Relaxed crystal structures

MgPtZn (Cmcm), relaxed in r2SCAN:
{"group": "Cmcm", "cell": {"a": 4.158, "b": 9.255, "c": 5.167}, "sites": [["Mg", "4c", 0, 0.2862, 0.25], ["Pt", "4c", 0, 0.5835, 0.25], ["Zn", "4a", 0, 0, 0]]}

MgPtCd (P63/mmc), relaxed in r2SCAN:
{"group": "P6_3/mmc", "cell": {"a": 4.604, "c": 5.702}, "sites": [["Mg", "2c", "1/3", "2/3", 0.25], ["Pt", "2d", "1/3", "2/3", 0.75], ["Cd", "2a", 0, 0, 0]]}

MgPtZn (Cmcm), relaxed in r2SCAN:
{"group": "Cmcm", "cell": {"a": 4.59, "b": 7.612, "c": 5.362}, "sites": [["Mg", "4c", 0, 0.3444, 0.25], ["Pt", "4c", 0, 0.6867, 0.25], ["Zn", "4a", 0, 0, 0]]}

MgPdZn (Cmcm), relaxed in r2SCAN:
{"group": "Cmcm", "cell": {"a": 4.186, "b": 9.118, "c": 5.173}, "sites": [["Mg", "4c", 0, 0.2894, 0.25], ["Pd", "4c", 0, 0.5854, 0.25], ["Zn", "4a", 0, 0, 0]]}

MgPdCd (P63/mmc), relaxed in r2SCAN:
{"group": "P6_3/mmc", "cell": {"a": 4.624, "c": 5.653}, "sites": [["Mg", "2c", "1/3", "2/3", 0.25], ["Pd", "2d", "1/3", "2/3", 0.75], ["Cd", "2a", 0, 0, 0]]}

CaPtZn (Cmcm), relaxed in r2SCAN:
{"group": "Cmcm", "cell": {"a": 4.147, "b": 10.329, "c": 5.543}, "sites": [["Ca", "4c", 0, 0.2878, 0.25], ["Pt", "4c", 0, 0.5742, 0.25], ["Zn", "4a", 0, 0, 0]]}

MgAgZn (Cmcm), relaxed in r2SCAN:
{"group": "Cmcm", "cell": {"a": 4.384, "b": 9.288, "c": 5.21}, "sites": [["Mg", "4c", 0, 0.2844, 0.25], ["Ag", "4c", 0, 0.5853, 0.25], ["Zn", "4a", 0, 0, 0]]}

SrPtZn (Cmcm), relaxed in r2SCAN:
{"group": "Cmcm", "cell": {"a": 4.161, "b": 10.958, "c": 5.754}, "sites": [["Sr", "4c", 0, 0.2908, 0.25], ["Pt", "4c", 0, 0.5717, 0.25], ["Zn", "4a", 0, 0, 0]]}
